Relaxed structures: Im-3m Nb(110) on P-4m2 InGaAs2(112) [zincblende (110)]

6 cells of Nb(110) on 1 of InGaAs2(112), with [1-1-1] along [1-10]; the film is strained by +3.1% and +2.3% in the plane and −4.0% along its normal. The learned potential PET-MAD placed the film on the substrate, for up to three pairs of terminations. DFT then relaxed up to 6 Å on each side of the interface, with the rest of the substrate held and the rest of the film rigid, and the same atoms of each slab alone.

The strained slab of Im-3m Nb(110) alone (Nb30), relaxed in r2SCAN+rVV10:
30
Lattice="5.8388 0 0 0 8.3214 0 0 0 22.4" pbc="T T F"
Nb 1.008 0.126 6.826
Nb 3.928 0.126 6.826
Nb 0.035 2.9 6.826
Nb 2.955 2.9 6.826
Nb 1.981 5.674 6.826
Nb 4.901 5.674 6.826
Nb 1.982 1.514 8.969
Nb 4.902 1.514 8.969
Nb 1.009 4.288 8.969
Nb 3.929 4.288 8.969
Nb 0.036 7.062 8.969
Nb 2.955 7.062 8.969
Nb 1.011 0.129 11.199
Nb 3.93 0.129 11.199
Nb 0.038 2.902 11.199
Nb 2.957 2.902 11.199
Nb 1.984 5.676 11.199
Nb 4.904 5.676 11.199
Nb 1.987 1.515 13.469
Nb 4.906 1.515 13.469
Nb 1.014 4.288 13.469
Nb 3.933 4.288 13.469
Nb 0.041 7.062 13.469
Nb 2.96 7.062 13.469
Nb 1.017 0.128 15.612
Nb 3.936 0.128 15.612
Nb 0.044 2.901 15.612
Nb 2.963 2.901 15.612
Nb 1.99 5.675 15.612
Nb 4.91 5.675 15.612
